Relaxed crystal structures

BiIn3O6 (Ia-3), relaxed in r2SCAN:
{"group": "Ia-3", "cell": {"a": 10.401}, "sites": [["Bi", "8b", 0.25, 0.25, 0.25], ["In", "24d", 0.4715, 0, 0.25], ["O", "48e", 0.3986, 0.1455, 0.3826]]}

LaInO3 (R3c), relaxed in r2SCAN:
{"group": "R3c", "cell": {"a": 5.87, "c": 14.362}, "sites": [["La", "6a", 0, 0, 0.282], ["In", "6a", 0, 0, 0.0166], ["O", "18b", 0.407, 0.0171, 0.2545]]}

AcInO3 (R3c), relaxed in r2SCAN:
{"group": "R3c", "cell": {"a": 5.971, "c": 14.267}, "sites": [["Ac", "6a", 0, 0, 0.265], ["In", "6a", 0, 0, 0.01], ["O", "18b", 0.4179, 0.0064, 0.2553]]}

In2WO6 (P42/mnm), relaxed in LDA:
{"group": "P4_2/mnm", "cell": {"a": 4.774, "c": 9.481}, "sites": [["W", "2a", 0, 0, 0], ["In", "4e", 0, 0, 0.3354], ["O", "4f", 0.2838, 0.2838, 0], ["O", "8j", 0.311, 0.311, 0.3501]]}

InTaO4 (Cmmm), relaxed in LDA:
{"group": "Cmmm", "cell": {"a": 6.707, "b": 6.907, "c": 3.114}, "sites": [["Ta", "2a", 0, 0, 0], ["In", "2c", 0.5, 0, 0.5], ["O", "4g", 0.2899, 0, 0], ["O", "4j", 0, 0.1821, 0.5]]}

AcInO3 (Imma), relaxed in r2SCAN:
{"group": "Imma", "cell": {"a": 5.883, "b": 8.391, "c": 5.95}, "sites": [["In", "4a", 0, 0, 0], ["Ac", "4e", 0, 0.25, 0.4853], ["O", "4e", 0, 0.25, 0.9002], ["O", "8g", 0.25, 0.0588, 0.25]]}

CdIn2O4 (Pnma), relaxed in LDA:
{"group": "Pnma", "cell": {"a": 9.677, "b": 3.162, "c": 11.069}, "sites": [["Cd", "4c", 0.7499, 0.25, 0.6506], ["In", "4c", 0.4083, 0.25, 0.1039], ["In", "4c", 0.4359, 0.25, 0.6179], ["O", "4c", 0.1998, 0.25, 0.1783], ["O", "4c", 0.1216, 0.25, 0.4647], ["O", "4c", 0.5523, 0.25, 0.7783], ["O", "4c", 0.4092, 0.25, 0.4292]]}

InGaO3 (Pnma), relaxed in r2SCAN:
{"group": "Pnma", "cell": {"a": 5.347, "b": 7.654, "c": 5.138}, "sites": [["In", "4c", 0.0601, 0.25, 0.9773], ["Ga", "4b", 0, 0, 0.5], ["O", "4c", 0.4419, 0.25, 0.1268], ["O", "8d", 0.3019, 0.0678, 0.6948]]}

InAlO3 (Pnma), relaxed in LDA:
{"group": "Pnma", "cell": {"a": 5.198, "b": 7.323, "c": 5.014}, "sites": [["In", "4c", 0.056, 0.25, 0.9816], ["Al", "4b", 0, 0, 0.5], ["O", "4c", 0.4554, 0.25, 0.1116], ["O", "8d", 0.2993, 0.0589, 0.697]]}

InGaO3 (Pna21), relaxed in LDA:
{"group": "Pna2_1", "cell": {"a": 5.296, "b": 5.174, "c": 7.52}, "sites": [["In", "4a", 0.0464, 0.0097, 0], ["Ga", "4a", 0.0124, 0.5002, 0.2631], ["O", "4a", 0.0639, 0.382, 0.5221], ["O", "4a", 0.1544, 0.8299, 0.7184], ["O", "4a", 0.226, 0.797, 0.3437]]}
